Relaxed point defects in CuB2O4 (I-42d)

Each is one defect in a periodic cell, named by the atoms that it adds and removes. Nearby atoms may have rearranged, and its site needn't be the most stable one. Unless it was free, the lattice is the bulk crystal's, which may come from another functional.

One O vacancy (B36Cu18O71, net moment 11 μB), relaxed in r2SCAN+U:
125
Lattice="0 11.4914 0 -11.4914 0 0 5.7457 -5.7457 8.4408" pbc="T T T"
O -0.765 1.853 0.015
O -10.672 9.649 0.028
B -9.574 4.381 0.183
O -3.568 0.852 0.263
B -2.136 7.447 0.304
O -7.888 10.645 0.279
Cu -6.746 2.871 0.703
O -4.724 2.873 0.703
B -0.016 2.873 0.703
O -6.702 8.618 0.703
Cu -4.802 8.619 0.703
O -2.915 8.619 0.704
B 0.015 8.619 0.703
O -3.568 4.893 1.143
O -7.888 6.593 1.127
B -2.136 9.791 1.103
B -9.573 1.365 1.223
O -0.765 3.892 1.392
O -9.623 4.905 1.442
O 0.819 7.589 1.379
Cu -0.048 5.787 1.505
O -1.866 6.577 1.453
O 0.913 2.18 1.677
B -4.031 3.604 1.69
B -7.427 7.867 1.703
O -0.852 9.336 1.669
Cu -8.551 -0.981 2.144
O -2.873 -0.966 2.115
Cu -2.872 0.937 2.109
O -8.608 0.951 2.095
O -2.848 2.837 2.125
B -8.575 5.753 2.115
B -2.872 5.751 2.109
O -8.599 8.634 2.118
O -6.629 2.17 2.547
B -1.684 3.606 2.521
B 1.701 7.872 2.511
O -4.895 9.33 2.543
O -4.935 3.909 2.843
O -7.557 4.957 2.794
Cu -5.727 5.725 2.805
O -3.925 6.529 2.799
O -6.532 7.56 2.831
B -3.618 -1.701 3.111
B -7.869 1.726 3.13
O -2.133 4.894 3.08
O -9.321 6.587 3.07
O -8.661 2.895 3.491
B -5.746 2.875 3.505
O -0.95 2.856 3.527
B -5.753 8.615 3.506
O -2.844 8.612 3.519
Cu -0.938 8.612 3.505
O 0.97 8.61 3.521
Cu 0.94 2.888 3.564
B -7.865 4.061 3.928
B -3.618 7.436 3.919
O 2.154 -0.849 3.95
O -2.156 0.843 3.961
O -6.557 -1.832 4.172
Cu -5.752 0.005 4.208
O -7.594 0.814 4.245
O -4.951 1.83 4.188
O -3.922 -0.808 4.253
B 1.692 -2.131 4.526
B -1.699 2.12 4.528
O -6.6 3.59 4.49
O -4.9 7.896 4.48
O 2.873 -2.901 4.927
B -2.88 -0.013 4.921
B 2.865 0.013 4.927
O -2.872 2.901 4.921
Cu -2.868 4.802 4.917
O 2.869 4.786 4.921
O -2.876 6.705 4.927
Cu 2.876 6.69 4.931
B -7.445 -2.12 5.319
B -4.054 2.132 5.322
O -0.854 -3.589 5.357
O 0.846 3.595 5.368
O -1.848 -0.814 5.603
Cu -0.006 -0.005 5.639
O 1.824 0.808 5.595
O 0.795 -1.829 5.66
O -0.811 1.832 5.676
O 3.59 -0.843 5.887
O -3.591 0.85 5.898
B 2.128 4.056 5.929
B -2.119 7.431 5.919
O -6.696 -2.857 6.32
Cu -4.806 -2.889 6.283
B 0 -2.875 6.343
Cu -6.684 2.88 6.342
O -4.776 2.882 6.326
B -0.007 2.876 6.342
O 2.902 2.879 6.328
O -2.916 -2.895 6.357
B -2.123 -1.726 6.717
B 2.128 1.701 6.737
O -3.575 4.905 6.777
O 3.613 6.597 6.767
O 0.811 -3.909 7.004
O -0.787 3.931 7.016
O 1.82 4.963 7.048
Cu 0.019 5.766 7.042
O -1.81 6.534 7.053
B 4.062 -3.607 7.326
O -0.883 -2.17 7.301
O 0.851 2.161 7.304
B -4.045 3.62 7.336
O 2.898 -2.837 7.722
Cu 2.875 -0.937 7.739
Cu -2.806 0.981 7.704
O 2.873 0.966 7.733
O -2.853 2.857 7.73
B -2.829 5.738 7.732
B 2.874 5.74 7.739
O -2.863 -0.951 7.752
B -1.681 3.625 8.145
B 1.715 -3.603 8.157
O -4.833 -2.179 8.171
O 4.894 2.157 8.179
Cu -5.793 5.704 8.343
O -3.877 -4.905 8.406
O 3.879 4.914 8.394
